Relaxed crystal structures

CuZn2BS4 (I-42m), relaxed in r2SCAN:
{"group": "I-42m", "cell": {"a": 5.175, "c": 9.991}, "sites": [["Cu", "2a", 0, 0, 0], ["B", "2b", 0, 0, 0.5], ["Zn", "4d", 0, 0.5, 0.25], ["S", "8i", 0.2805, 0.2805, 0.1105]]}

Cu2ZnB2S5 (C2), relaxed in r2SCAN:
{"group": "C2", "cell": {"a": 10.618, "b": 5, "c": 8.008, "beta": 134.81}, "sites": [["Zn", "2a", 0, 0, 0], ["Cu", "4c", 0.3079, 0.5141, 0.2182], ["B", "4c", 0.1034, 0.5277, 0.4083], ["S", "4c", 0.2062, 0.2692, 0.3396], ["S", "2b", 0, 0.3237, 0.5], ["S", "4c", 0.5845, 0.218, 0.8674]]}

Cu2ZnB2S5 (C2221), relaxed in r2SCAN:
{"group": "C222_1", "cell": {"a": 4.974, "b": 23.632, "c": 5.129}, "sites": [["Cu", "4b", 0, 0.0473, 0.25], ["Cu", "4b", 0, 0.6427, 0.25], ["Zn", "4b", 0, 0.2541, 0.25], ["B", "4b", 0, 0.4526, 0.25], ["B", "4b", 0, 0.8585, 0.25], ["S", "4a", 0.304, 0, 0], ["S", "8c", 0.7532, 0.0941, 0.9497], ["S", "8c", 0.2093, 0.1894, 0.9804]]}

Cu2ZnB2S5 (P21), relaxed in r2SCAN:
{"group": "P2_1", "cell": {"a": 9.068, "b": 6.038, "c": 6.061, "beta": 108.89}, "sites": [["Cu", "2a", 0.5175, 0.13, 0.8256], ["Cu", "2a", 0.0994, 0.1265, 0.6434], ["Zn", "2a", 0.6768, 0.1333, 0.4282], ["B", "2a", 0.2807, 0.1019, 0.2262], ["B", "2a", 0.9129, 0.0122, 0.05], ["S", "2a", 0.0983, -0.0172, -0.0114], ["S", "2a", 0.4574, 0.0029, 0.1479], ["S", "2a", 0.8963, 0.0041, 0.3384], ["S", "2a", 0.3031, 0.0133, 0.5346], ["S", "2a", 0.7325, -0.059, 0.7986]]}

Cu2ZnB2S5 (P21), no spin, relaxed in r2SCAN:
{"group": "P2_1", "cell": {"a": 9.067, "b": 6.038, "c": 6.061, "beta": 108.88}, "sites": [["Cu", "2a", 0.5175, 0.145, 0.8256], ["Cu", "2a", 0.0995, 0.1416, 0.6435], ["Zn", "2a", 0.6768, 0.1483, 0.4285], ["B", "2a", 0.2807, 0.1169, 0.2262], ["B", "2a", 0.9129, 0.027, 0.0502], ["S", "2a", 0.0984, -0.0025, -0.0114], ["S", "2a", 0.4575, 0.018, 0.1481], ["S", "2a", 0.8965, 0.0191, 0.3386], ["S", "2a", 0.3031, 0.0283, 0.5345], ["S", "2a", 0.7326, -0.0439, 0.7988]]}
